Relaxed structures from a DFT study of interstitial Al at the Frank partial of vacancy type in Si (Fd-3m)

They can include metastable forms and reference structures, such as a clean host or a free molecule. Learned potentials proposed many of the starting structures, and made any amorphous part.

The defect in the dipole's cell (AlSi616, net moment 1 μB), relaxed in r2SCAN:
617
Lattice="21.269 -20.057 -2.2998 19.0102 20.057 1.6686 0 0 15.3992" pbc="T T T"
Si 31.863 -7.044 -0.556
Si 34.036 -6.037 -0.588
Si 34.055 -3.639 -0.61
Si 29.576 -3.166 -0.613
Si 36.302 -2.806 -0.619
Si 23.005 -13.386 -0.36
Si 23.034 -11.036 -0.365
Si 29.717 -10.6 -0.447
Si 25.261 -10.169 -0.395
Si 25.294 -7.812 -0.395
Si 20.741 -7.3 -0.357
Si 27.48 -6.812 -0.435
Si 20.732 -4.992 -0.352
Si 27.507 -4.439 -0.419
Si 22.934 -4.22 -0.362
Si 18.593 -1.135 -0.366
Si 18.469 -17.274 -0.323
Si 20.735 -16.52 -0.342
Si 20.751 -14.171 -0.338
Si 16.187 -13.322 -0.298
Si 16.201 -10.958 -0.293
Si 18.485 -10.341 -0.328
Si 18.5 -8.022 -0.336
Si 14.02 -6.88 -0.293
Si 14.036 -4.546 -0.329
Si 16.342 -4.168 -0.344
Si 22.756 -1.94 -0.291
Si 11.759 -9.712 -0.194
Si 11.73 -7.325 -0.163
Si 24.866 -1.119 -0.217
Si 7.359 -6.054 -0.083
Si 24.839 1.148 -0.122
Si 7.394 -3.637 -0.042
Si 9.663 -2.886 -0.047
Si 2.829 -0.385 0.044
Si 27.121 1.383 0.03
Si 7.314 0.437 0.131
Si 9.549 -0.349 0.242
Si 30.7 0.339 1.127
Si 32.994 -0.43 1.216
Si 30.733 -3.886 1.323
Si 32.916 -2.869 1.312
Si 13.177 -1.366 1.276
Si 39.733 -0.383 1.315
Si 37.497 0.401 1.308
Si 30.72 -6.315 1.37
Si 15.454 -1.135 1.433
Si 30.61 2.905 1.388
Si 32.897 3.655 1.372
Si 32.918 6.082 1.407
Si 26.374 -13.262 1.537
Si 26.403 -10.887 1.525
Si 28.58 -9.885 1.484
Si 28.621 -7.498 1.478
Si 24.132 -7.144 1.538
Si 26.318 -3.868 1.531
Si 15.426 1.13 1.53
Si 28.546 7.368 1.496
Si 28.519 9.751 1.522
Si 21.876 -17.288 1.582
Si 24.13 -16.491 1.571
Si 17.326 -14.119 1.617
Si 24.148 -14.13 1.562
Si 19.603 -13.42 1.59
Si 19.629 -11.082 1.592
Si 21.884 -10.317 1.565
Si 15.111 -10.092 1.64
Si 21.903 -7.984 1.563
Si 15.109 -7.748 1.626
Si 17.4 -7.241 1.592
Si 17.42 -4.943 1.582
Si 24.128 -4.815 1.554
Si 19.639 -4.226 1.576
Si 12.966 -3.654 1.595
Si 19.607 -1.92 1.567
Si 21.751 -1.151 1.629
Si 17.534 1.953 1.605
Si 26.26 6.904 1.615
Si 24.079 10.978 1.616
Si 24.095 13.34 1.625
Si 12.837 -10.641 1.712
Si 26.077 -1.579 1.711
Si 21.699 1.149 1.68
Si 17.351 4.232 1.679
Si 23.939 4.186 1.663
Si 12.767 4.429 1.738
Si 26.243 4.569 1.651
Si 19.552 5.007 1.67
Si 19.542 7.314 1.676
Si 14.983 7.816 1.714
Si 21.781 8.039 1.656
Si 15.017 10.176 1.715
Si 21.797 10.357 1.65
Si 17.247 11.045 1.686
Si 17.282 13.397 1.683
Si 19.538 14.185 1.663
Si 19.571 16.535 1.67
Si 21.843 17.289 1.662
Si 8.414 -6.995 1.826
Si 10.658 -6.369 1.787
Si 10.663 -3.951 1.836
Si 23.842 1.915 1.782
Si 12.794 6.808 1.753
Si 10.559 10.608 1.767
Si 3.981 -3.555 1.912
Si 6.25 -2.804 1.9
Si 4 2.796 1.945
Si 10.69 3.148 1.932
Si 6.232 3.656 1.935
Si 6.243 6.048 1.91
Si 8.416 7.054 1.877
Si 6.2 -0.392 2.03
Si 27.693 0.129 2.014
Si 3.964 0.404 1.982
Si 10.565 0.682 2.224
Si 29.704 -0.718 2.988
Si 12.604 -0.117 3.143
Si 34.056 -3.643 3.243
Si 36.29 -2.786 3.231
Si 36.337 -0.394 3.204
Si 34.106 0.415 3.161
Si 31.863 -7.046 3.293
Si 34.036 -6.038 3.263
Si 29.579 -3.17 3.252
Si 34.048 2.823 3.279
Si 36.315 3.575 3.267
Si 29.717 -10.6 3.403
Si 27.483 -6.811 3.416
Si 27.506 -4.438 3.434
Si 16.451 -1.899 3.378
Si 29.612 4.012 3.352
Si 29.616 6.42 3.399
Si 31.865 7.027 3.352
Si 18.451 -17.274 3.516
Si 20.723 -16.522 3.506
Si 20.748 -14.173 3.51
Si 23.003 -13.386 3.489
Si 16.188 -13.318 3.549
Si 23.034 -11.035 3.485
Si 18.485 -10.34 3.521
Si 25.262 -10.168 3.455
Si 18.501 -8.021 3.514
Si 25.294 -7.811 3.456
Si 20.741 -7.299 3.493
Si 20.732 -4.992 3.498
Si 14.036 -4.546 3.521
Si 16.342 -4.168 3.506
Si 22.934 -4.219 3.488
Si 18.593 -1.135 3.482
Si 18.539 1.166 3.533
Si 14.218 1.588 3.45
Si 25.171 7.772 3.545
Si 25.17 10.117 3.533
Si 27.442 10.676 3.465
Si 16.203 -10.956 3.556
Si 14.02 -6.88 3.557
Si 22.757 -1.939 3.557
Si 24.866 -1.117 3.63
Si 20.682 1.936 3.594
Si 27.315 3.677 3.576
Si 13.966 3.874 3.638
Si 20.645 4.242 3.591
Si 16.155 4.826 3.614
Si 22.862 4.961 3.587
Si 16.15 7.154 3.631
Si 22.882 7.26 3.578
Si 18.379 7.997 3.606
Si 18.398 10.33 3.606
Si 13.875 10.897 3.645
Si 20.653 11.098 3.581
Si 13.908 13.274 3.635
Si 20.683 13.436 3.584
Si 16.138 14.136 3.614
Si 22.96 14.139 3.559
Si 16.17 16.497 3.612
Si 18.425 17.298 3.6
Si 11.759 -9.712 3.655
Si 11.73 -7.325 3.687
Si 24.84 1.15 3.727
Si 11.658 7.502 3.691
Si 11.697 9.892 3.685
Si 7.358 -6.051 3.766
Si 7.394 -3.636 3.808
Si 9.663 -2.886 3.803
Si 9.557 6.323 3.8
Si 2.833 -0.385 3.898
Si 0.591 0.393 3.879
Si 27.119 1.383 3.883
Si 7.367 2.871 3.864
Si 9.545 3.894 3.85
Si 7.314 0.437 3.981
Si 9.549 -0.349 4.092
Si 30.742 0.371 4.929
Si 32.974 -0.425 5.048
Si 13.178 -1.365 5.126
Si 37.471 0.4 5.139
Si 30.724 -6.321 5.222
Si 30.743 -3.896 5.176
Si 32.915 -2.86 5.161
Si 39.715 -0.38 5.159
Si 30.62 2.914 5.212
Si 32.889 3.661 5.213
Si 28.58 -9.885 5.335
Si 28.622 -7.498 5.329
Si 15.455 -1.135 5.283
Si 32.924 6.079 5.256
Si 28.547 7.367 5.344
Si 21.871 -17.288 5.426
Si 24.127 -16.492 5.419
Si 24.147 -14.13 5.411
Si 19.602 -13.42 5.439
Si 26.373 -13.262 5.387
Si 19.629 -11.082 5.441
Si 26.403 -10.887 5.375
Si 21.884 -10.317 5.414
Si 21.903 -7.984 5.413
Si 17.399 -7.242 5.441
Si 24.131 -7.143 5.388
Si 17.419 -4.943 5.431
Si 24.126 -4.815 5.404
Si 19.637 -4.227 5.425
Si 26.316 -3.867 5.382
Si 12.967 -3.653 5.444
Si 19.605 -1.921 5.415
Si 15.427 1.131 5.38
Si 28.519 9.751 5.373
Si 17.324 -14.12 5.464
Si 15.11 -10.094 5.489
Si 15.109 -7.749 5.476
Si 21.748 -1.151 5.476
Si 21.694 1.149 5.528
Si 17.535 1.953 5.454
Si 17.349 4.232 5.529
Si 23.938 4.186 5.511
Si 26.242 4.57 5.497
Si 19.55 5.007 5.519
Si 26.261 6.904 5.463
Si 19.541 7.314 5.527
Si 21.78 8.039 5.506
Si 21.797 10.358 5.5
Si 17.247 11.044 5.537
Si 24.078 10.978 5.466
Si 24.095 13.34 5.476
Si 17.282 13.396 5.536
Si 19.538 14.185 5.514
Si 19.571 16.534 5.522
Si 21.843 17.288 5.513
Si 12.836 -10.643 5.561
Si 10.658 -6.368 5.636
Si 26.071 -1.579 5.56
Si 23.836 1.915 5.628
Si 12.768 4.428 5.588
Si 12.794 6.807 5.602
Si 14.983 7.816 5.564
Si 15.017 10.176 5.565
Si 10.559 10.606 5.617
Si 8.413 -6.992 5.675
Si 10.663 -3.95 5.686
Si 8.416 7.054 5.727
Si 3.981 -3.555 5.763
Si 6.25 -2.804 5.751
Si 3.967 0.404 5.834
Si 4.002 2.796 5.796
Si 10.691 3.147 5.782
Si 6.233 3.656 5.786
Si 6.243 6.049 5.76
Si 6.202 -0.392 5.882
Si 27.684 0.129 5.866
Si 10.566 0.682 6.073
Si 29.722 -0.672 6.787
Si 36.325 -0.39 7.047
Si 12.604 -0.117 6.993
Si 34.09 0.412 6.998
Si 31.868 -7.054 7.142
Si 34.037 -6.038 7.113
Si 34.054 -3.644 7.088
Si 29.593 -3.142 7.087
Si 36.287 -2.783 7.08
Si 34.037 2.825 7.119
Si 36.307 3.574 7.111
Si 16.451 -1.899 7.228
Si 29.618 3.977 7.178
Si 29.622 6.398 7.235
Si 31.866 7.025 7.196
Si 23.004 -13.385 7.339
Si 23.035 -11.034 7.334
Si 29.718 -10.602 7.253
Si 25.263 -10.165 7.305
Si 25.297 -7.806 7.305
Si 20.74 -7.3 7.342
Si 27.486 -6.802 7.266
Si 20.729 -4.993 7.347
Si 27.517 -4.424 7.28
Si 22.931 -4.22 7.338
Si 18.593 -1.135 7.332
Si 14.219 1.588 7.301
Si 27.441 10.68 7.311
Si 18.452 -17.273 7.357
Si 20.723 -16.521 7.352
Si 20.749 -14.172 7.358
Si 16.188 -13.319 7.396
Si 16.202 -10.957 7.405
Si 18.485 -10.34 7.37
Si 18.5 -8.022 7.363
Si 14.02 -6.88 7.406
Si 14.036 -4.546 7.371
Si 16.342 -4.169 7.356
Si 22.748 -1.941 7.406
Si 18.539 1.166 7.383
Si 20.682 1.935 7.445
Si 27.314 3.674 7.42
Si 20.643 4.241 7.44
Si 22.86 4.961 7.434
Si 22.882 7.26 7.427
Si 25.171 7.772 7.393
Si 25.17 10.117 7.383
Si 20.653 11.098 7.431
Si 20.683 13.436 7.435
Si 22.96 14.139 7.409
Si 18.42 17.3 7.448
Si 11.759 -9.713 7.503
Si 11.73 -7.326 7.536
Si 24.855 -1.118 7.475
Si 13.966 3.874 7.489
Si 16.155 4.826 7.465
Si 16.15 7.155 7.482
Si 11.659 7.501 7.54
Si 18.378 7.997 7.457
Si 11.699 9.889 7.534
Si 18.398 10.33 7.458
Si 13.876 10.896 7.496
Si 13.909 13.273 7.485
Si 16.136 14.14 7.462
Si 16.163 16.503 7.457
Si 7.359 -6.053 7.617
Si 24.825 1.148 7.575
Si 7.395 -3.636 7.658
Si 9.664 -2.886 7.653
Si 2.826 -0.385 7.745
Si 0.58 0.393 7.723
Si 27.101 1.385 7.725
Si 7.369 2.871 7.713
Si 9.546 3.894 7.7
Si 9.558 6.322 7.65
Si 7.316 0.437 7.831
Si 9.551 -0.349 7.942
Si 30.733 0.363 8.766
Si 32.968 -0.422 8.894
Si 30.746 -3.897 9.011
Si 32.916 -2.857 9.009
Si 13.178 -1.366 8.976
Si 39.71 -0.38 9.007
Si 37.464 0.401 8.983
Si 30.726 -6.322 9.065
Si 15.456 -1.135 9.133
Si 30.619 2.905 9.055
Si 32.885 3.664 9.054
Si 32.922 6.081 9.103
Si 26.374 -13.261 9.236
Si 26.403 -10.887 9.224
Si 28.581 -9.885 9.183
Si 28.623 -7.498 9.177
Si 24.131 -7.143 9.237
Si 26.315 -3.868 9.226
Si 15.427 1.13 9.23
Si 28.546 7.366 9.178
Si 28.519 9.75 9.215
Si 21.876 -17.287 9.271
Si 24.13 -16.491 9.267
Si 17.327 -14.117 9.311
Si 24.148 -14.129 9.26
Si 19.605 -13.419 9.288
Si 19.63 -11.08 9.29
Si 21.884 -10.317 9.264
Si 15.111 -10.093 9.338
Si 21.902 -7.984 9.262
Si 15.108 -7.749 9.326
Si 17.399 -7.241 9.291
Si 17.418 -4.943 9.281
Si 24.126 -4.816 9.252
Si 19.637 -4.227 9.276
Si 12.967 -3.654 9.294
Si 19.604 -1.921 9.267
Si 21.747 -1.151 9.328
Si 17.535 1.953 9.305
Si 26.24 4.569 9.34
Si 26.261 6.904 9.312
Si 24.079 10.978 9.316
Si 24.096 13.339 9.325
Si 12.836 -10.641 9.411
Si 26.053 -1.582 9.407
Si 21.692 1.149 9.38
Si 17.35 4.232 9.379
Si 23.937 4.185 9.358
Si 12.767 4.429 9.439
Si 19.551 5.006 9.37
Si 19.542 7.313 9.376
Si 14.983 7.817 9.415
Si 21.781 8.038 9.356
Si 15.015 10.178 9.417
Si 21.797 10.357 9.35
Si 17.246 11.046 9.387
Si 17.28 13.399 9.384
Si 19.536 14.186 9.364
Si 19.568 16.536 9.371
Si 21.841 17.289 9.362
Si 8.414 -6.997 9.524
Si 10.659 -6.37 9.486
Si 10.663 -3.951 9.536
Si 23.834 1.915 9.481
Si 12.794 6.808 9.454
Si 10.562 10.602 9.467
Si 3.981 -3.556 9.611
Si 6.25 -2.804 9.6
Si 4.002 2.796 9.643
Si 10.691 3.148 9.632
Si 6.234 3.656 9.634
Si 6.243 6.049 9.609
Si 8.417 7.053 9.577
Si 6.201 -0.392 9.729
Si 27.661 0.126 9.7
Si 3.966 0.404 9.68
Si 10.566 0.681 9.924
Si 29.68 -0.733 10.577
Si 12.605 -0.117 10.843
Si 34.094 0.428 10.838
Si 34.051 -3.628 10.942
Si 29.582 -3.178 10.924
Si 36.288 -2.781 10.931
Si 36.327 -0.389 10.898
Si 31.863 -7.045 10.994
Si 34.033 -6.029 10.968
Si 34.049 2.834 10.952
Si 36.319 3.578 10.957
Si 29.594 4.01 10.985
Si 31.864 7.027 11.042
Si 29.717 -10.6 11.103
Si 27.483 -6.811 11.114
Si 27.507 -4.438 11.126
Si 16.451 -1.899 11.079
Si 29.613 6.421 11.079
Si 18.469 -17.273 11.198
Si 20.735 -16.519 11.199
Si 20.751 -14.17 11.207
Si 23.005 -13.385 11.188
Si 16.195 -13.317 11.246
Si 23.034 -11.034 11.184
Si 18.487 -10.339 11.22
Si 25.262 -10.168 11.155
Si 18.5 -8.021 11.213
Si 25.295 -7.81 11.154
Si 20.741 -7.299 11.192
Si 20.731 -4.992 11.197
Si 14.036 -4.546 11.221
Si 16.342 -4.169 11.206
Si 22.933 -4.219 11.187
Si 18.593 -1.135 11.183
Si 18.539 1.165 11.234
Si 14.219 1.588 11.15
Si 25.172 7.772 11.243
Si 25.171 10.116 11.232
Si 27.443 10.673 11.16
Si 16.203 -10.953 11.256
Si 14.02 -6.881 11.256
Si 22.749 -1.94 11.259
Si 24.855 -1.117 11.332
Si 20.682 1.935 11.297
Si 27.302 3.676 11.268
Si 13.966 3.874 11.339
Si 20.646 4.241 11.291
Si 16.155 4.826 11.314
Si 22.864 4.96 11.285
Si 16.15 7.154 11.331
Si 22.883 7.259 11.277
Si 18.379 7.997 11.306
Si 18.398 10.329 11.306
Si 13.874 10.9 11.349
Si 20.653 11.097 11.28
Si 13.905 13.279 11.339
Si 20.683 13.436 11.283
Si 16.135 14.142 11.313
Si 22.96 14.138 11.258
Si 16.161 16.505 11.304
Si 18.418 17.301 11.298
Si 11.759 -9.713 11.354
Si 11.73 -7.326 11.386
Si 24.831 1.15 11.426
Si 11.659 7.501 11.392
Si 11.698 9.89 11.388
Si 7.359 -6.054 11.466
Si 7.395 -3.637 11.507
Si 9.663 -2.887 11.502
Si 9.557 6.322 11.501
Si 2.829 -0.385 11.592
Si 0.586 0.393 11.566
Si 27.112 1.384 11.571
Si 7.367 2.871 11.563
Si 9.545 3.893 11.551
Si 7.314 0.437 11.68
Si 9.549 -0.349 11.791
Si 30.671 0.343 12.548
Si 32.98 -0.397 12.746
Si 13.177 -1.366 12.826
Si 37.486 0.402 12.821
Si 30.72 -6.316 12.919
Si 30.733 -3.888 12.865
Si 32.905 -2.85 12.871
Si 39.726 -0.382 12.852
Si 30.594 2.963 12.883
Si 32.909 3.679 12.886
Si 28.579 -9.885 13.034
Si 28.621 -7.499 13.028
Si 15.455 -1.135 12.983
Si 32.924 6.1 12.957
Si 28.546 7.361 13.037
Si 21.874 -17.288 13.126
Si 24.129 -16.492 13.119
Si 24.147 -14.13 13.111
Si 19.611 -13.415 13.139
Si 26.373 -13.262 13.086
Si 19.632 -11.077 13.141
Si 26.403 -10.888 13.074
Si 21.886 -10.315 13.114
Si 21.904 -7.983 13.112
Si 17.399 -7.241 13.142
Si 24.132 -7.143 13.087
Si 17.419 -4.943 13.131
Si 24.128 -4.815 13.102
Si 19.638 -4.227 13.126
Si 26.318 -3.868 13.077
Si 12.967 -3.654 13.144
Si 19.605 -1.921 13.118
Si 15.427 1.13 13.081
Si 28.52 9.746 13.069
Si 17.332 -14.105 13.166
Si 15.111 -10.093 13.19
Si 15.109 -7.748 13.176
Si 21.749 -1.152 13.181
Si 21.697 1.149 13.231
Si 17.534 1.953 13.155
Si 17.351 4.232 13.229
Si 23.94 4.185 13.211
Si 26.244 4.57 13.196
Si 19.552 5.007 13.22
Si 26.259 6.904 13.163
Si 19.542 7.313 13.226
Si 21.781 8.038 13.205
Si 21.798 10.357 13.2
Si 17.247 11.044 13.236
Si 24.079 10.978 13.165
Si 24.096 13.339 13.175
Si 17.282 13.396 13.231
Si 19.537 14.185 13.212
Si 19.57 16.535 13.218
Si 21.842 17.288 13.211
Si 12.837 -10.64 13.262
Si 10.659 -6.369 13.336
Si 26.066 -1.581 13.258
Si 23.84 1.914 13.333
Si 12.767 4.428 13.289
Si 12.794 6.807 13.304
Si 14.983 7.816 13.264
Si 15.017 10.176 13.266
Si 10.559 10.607 13.318
Si 8.414 -6.996 13.374
Si 10.663 -3.951 13.385
Si 6.251 -2.805 13.449
Si 8.416 7.054 13.427
Si 3.981 -3.555 13.46
Si 3.964 0.404 13.53
Si 4 2.796 13.493
Si 10.69 3.147 13.482
Si 6.232 3.656 13.484
Si 6.242 6.048 13.459
Si 6.2 -0.392 13.579
Si 27.676 0.133 13.551
Si 10.565 0.681 13.773
Si 29.699 -0.697 14.476
Al 31.859 1.491 14.594
Si 12.603 -0.117 14.693
Si 34.198 0.384 14.715
Si 36.425 -0.422 14.758
Si 34.099 2.858 14.822
Si 36.38 3.591 14.811
Si 16.451 -1.899 14.929
Si 29.609 4.001 14.896
Si 29.614 6.418 14.946
Si 31.862 7.029 14.902
Si 14.218 1.588 15
Si 27.443 10.674 15.012
Si 18.54 1.166 15.084
Si 20.684 1.935 15.146
Si 27.308 3.677 15.125
Si 20.646 4.242 15.141
Si 22.864 4.961 15.136
Si 22.883 7.259 15.127
Si 25.172 7.772 15.095
Si 25.171 10.116 15.083
Si 20.653 11.098 15.13
Si 20.683 13.436 15.132
Si 22.961 14.139 15.108
Si 16.169 16.498 15.148
Si 18.424 17.299 15.146
Si 13.966 3.874 15.189
Si 16.155 4.826 15.164
Si 16.15 7.154 15.181
Si 11.658 7.503 15.241
Si 18.379 7.997 15.156
Si 11.698 9.892 15.236
Si 18.399 10.33 15.156
Si 13.875 10.897 15.196
Si 13.908 13.274 15.184
Si 16.138 14.136 15.159
Si 0.585 0.393 15.421
Si 7.367 2.871 15.413
Si 9.544 3.894 15.4
Si 9.557 6.323 15.35
